Relaxed surfaces of CrBe31C16 (I-43m)

Miller indices refer to the conventional cell with roughly a = 8.7 Å. A slab's termination, or an adsorbate's site, needn't be the most stable one. Unless it was free, the lattice is the bulk crystal's, which may come from another functional.

A (110) slab (62 Be, 32 C and 2 Cr atoms, net moment 8 μB), relaxed in r2SCAN with the first 48 atoms held:
96
Lattice="7.5617 0 0 -2.5206 7.1293 0 0 0 25.0964" pbc="T T F"
C 4.37 6.181 10.139
Be 2.541 0.889 10.242
C 4.416 0.897 10.228
Be 6.252 0.926 10.178
Be -0.008 2.692 10.242
Be 3.781 2.673 10.239
Be 5.033 4.45 10.221
C -0.626 4.463 10.228
Be 1.26 4.456 10.239
Be -1.211 6.203 10.178
Be 2.518 6.228 10.221
C 1.895 2.679 10.25
Cr 0 0 11.782
C 2.012 0 11.782
Be 3.817 0 11.782
Be 5.038 1.802 11.782
C -0.671 1.897 11.782
Be 1.31 1.853 11.782
Be -1.272 3.598 11.782
Be 2.521 3.565 11.782
C 4.397 3.566 11.782
C 1.896 5.334 11.782
Be 3.731 5.277 11.782
Be 0.02 5.351 11.782
Be 2.541 0.889 13.322
C 4.416 0.897 13.337
Be -0.008 2.692 13.322
C 1.895 2.679 13.314
Be 3.781 2.673 13.326
Be 5.033 4.45 13.343
C -0.626 4.463 13.337
Be 1.26 4.456 13.326
Be 2.518 6.228 13.343
Be 6.252 0.926 13.387
Be -1.211 6.203 13.387
C 4.37 6.181 13.425
Be 1.248 1.765 14.84
Be 3.781 0 14.869
Be 5.041 1.782 14.869
C 6.918 1.782 14.868
Be -1.26 3.565 14.869
Be 2.512 3.553 14.855
C 4.415 3.552 14.87
Be 0 5.347 14.869
C 1.877 5.346 14.87
Be 3.769 5.33 14.899
C -0.626 7.116 14.868
Be 5.033 7.117 14.883
Be 6.216 0.778 7.231
C 4.403 0.882 7.227
Be 2.585 0.985 7.248
Be 3.695 2.561 7.237
C 1.883 2.662 7.242
Be 0.067 2.766 7.248
Be 1.183 4.337 7.237
C -0.637 4.445 7.227
Be 5.109 4.546 7.233
Be -1.339 6.12 7.231
C 4.404 6.229 7.212
Be 2.583 6.332 7.233
C 6.927 1.779 8.646
C 4.406 3.548 8.641
C 1.876 5.336 8.641
C -0.631 7.124 8.646
Be 0.001 0.002 8.676
Be 1.254 1.773 8.707
Be 5.028 1.79 8.675
Be 2.517 3.56 8.7
Be 6.293 3.557 8.689
Be 0.012 5.337 8.675
Be 3.765 5.325 8.676
Be 1.255 7.119 8.689
Be 2.503 0.897 16.392
C 4.401 0.898 16.44
Be 6.281 0.884 16.405
Be 0.011 2.659 16.392
C 1.884 2.664 16.421
Be 3.76 2.686 16.416
C -0.621 4.449 16.44
Be 1.279 4.44 16.416
Be 5.074 4.434 16.401
Be -1.261 6.217 16.405
C 4.401 6.224 16.449
Be 2.489 6.261 16.401
Be 0.052 0.074 17.849
Be 3.692 5.222 17.76
Be 1.152 1.63 17.87
C 6.928 1.751 17.855
Be 5.127 1.884 17.873
Be 6.29 3.433 17.862
C 4.488 3.565 17.889
C 1.865 5.42 17.889
Be 0.067 5.462 17.873
C -0.659 7.116 17.855
Be 1.14 7.075 17.862
Cr 2.465 3.486 18.365

A (211) slab (93 Be, 48 C and 3 Cr atoms, net moment 4 μB), relaxed in r2SCAN with the first 48 atoms held:
144
Lattice="7.5617 0 0 0 12.3482 0 0 0 24.255" pbc="T T F"
C 1.85 1.643 10.705
Be 3.831 1.604 10.727
C 1.85 10.705 10.705
Be 3.831 10.744 10.727
Be 7.559 1.561 10.752
C 1.895 4.642 10.768
Be 3.781 4.631 10.762
Be 7.553 4.634 10.78
C 1.895 7.706 10.768
Be 3.781 7.718 10.762
Be 7.553 7.714 10.78
Be 7.559 10.787 10.752
Be 2.512 3.101 11.641
C 4.415 3.086 11.64
Be 2.512 9.247 11.641
C 4.415 9.262 11.64
Cr 2.521 0 11.653
C 4.533 0 11.653
Be 6.337 0 11.653
Be 6.301 3.087 11.653
Be 2.521 6.174 11.653
C 4.397 6.174 11.654
Be 6.289 6.174 11.687
Be 6.301 9.261 11.653
Be 5.061 1.54 12.542
Be 1.26 4.631 12.544
Be 5.033 4.613 12.538
Be 1.26 7.718 12.544
Be 5.033 7.735 12.538
Be 5.061 10.808 12.542
Be 1.211 1.604 12.579
C 6.937 1.554 12.551
C 6.936 4.62 12.552
C 6.936 7.728 12.552
Be 1.211 10.744 12.579
C 6.937 10.794 12.551
Be 0 3.087 13.436
C 1.877 3.086 13.435
Be 3.769 3.058 13.419
Be 0.02 6.174 13.439
C 1.896 6.174 13.423
Be 3.731 6.174 13.365
Be 0 9.261 13.436
C 1.877 9.262 13.435
Be 3.769 9.29 13.419
Be 3.831 0 13.506
Be 7.559 0 13.456
C 1.85 0 13.55
Be 6.809 0 6.73
C 6.91 1.563 7.229
C 6.91 10.786 7.229
Be 5.264 1.211 7.303
Be 1.288 4.494 7.326
C 6.999 4.598 7.313
Be 5.334 5.062 7.251
Be 5.334 7.286 7.251
C 6.999 7.75 7.313
Be 1.288 7.854 7.326
Be 5.264 11.137 7.303
Be 1.011 1.243 7.385
Be 1.011 11.105 7.385
Be 7.53 3.002 7.906
Cr 7.524 6.174 7.941
Be 7.53 9.346 7.906
Be 3.748 6.174 8.008
C 1.975 0 8.091
Be 3.753 0 8.057
C 1.923 3.094 8.097
C 1.888 6.174 8.083
C 1.923 9.255 8.097
Be 3.704 3.076 8.233
Be 3.704 9.272 8.233
Be 2.511 1.51 8.879
C 4.425 1.57 8.941
C 4.425 4.608 8.916
C 4.425 7.741 8.916
Be 2.511 10.838 8.879
C 4.425 10.778 8.941
Be 6.449 1.455 8.957
Be 2.54 4.627 8.995
Be 2.54 7.721 8.995
Be 6.449 10.893 8.957
Be 6.316 4.528 9.052
Be 6.316 7.821 9.052
Be 1.062 0 9.614
Be 5.088 0 9.817
Be 5.092 3.04 9.846
Be 1.222 3.126 9.814
Be 5.024 6.174 9.82
Be 1.222 9.223 9.814
Be 5.092 9.309 9.846
C 6.931 3.086 9.908
Be 1.274 6.174 9.913
C 6.928 6.174 9.885
C 6.931 9.262 9.908
C 6.898 0 9.982
C 4.389 4.653 14.243
C 4.389 7.695 14.243
C 4.427 1.543 14.251
Be 6.22 1.577 14.335
Be 6.316 4.509 14.344
Be 6.316 7.839 14.344
C 4.427 10.805 14.251
Be 6.22 10.771 14.335
Be 2.497 4.63 14.366
Be 2.497 7.718 14.366
Be 2.612 1.579 14.485
Be 2.612 10.769 14.485
Be 4.823 0 15.246
Be 1.22 3.11 15.247
C 6.925 3.061 15.182
Be 1.177 6.174 15.238
Cr 4.968 6.174 15.192
C 6.864 6.174 15.243
Be 1.22 9.238 15.247
C 6.925 9.287 15.182
Be 1.233 0 15.342
C 6.87 0 15.339
Be 5.031 2.899 15.472
Be 5.031 9.449 15.472
Be 0.046 1.609 15.941
Be 0.046 10.739 15.941
C 1.777 1.519 16.117
C 1.825 4.647 16.117
C 1.825 7.701 16.117
C 1.777 10.829 16.117
Be 7.497 4.501 16.277
Be 7.497 7.848 16.277
Be 3.593 4.597 16.435
Be 3.593 7.751 16.435
Be 2.697 0 16.728
Be 6.033 0 16.808
Be 2.595 2.879 16.802
Be 2.595 9.469 16.802
Be 2.326 6.174 16.878
C 4.446 6.174 16.977
C 4.451 0 17.125
C 4.289 3.191 17.093
Be 6.363 6.174 17.09
C 4.289 9.157 17.093
Be 4.376 1.621 17.418
Be 4.376 10.727 17.418
Be 5.34 4.45 17.52
Be 5.34 7.898 17.52
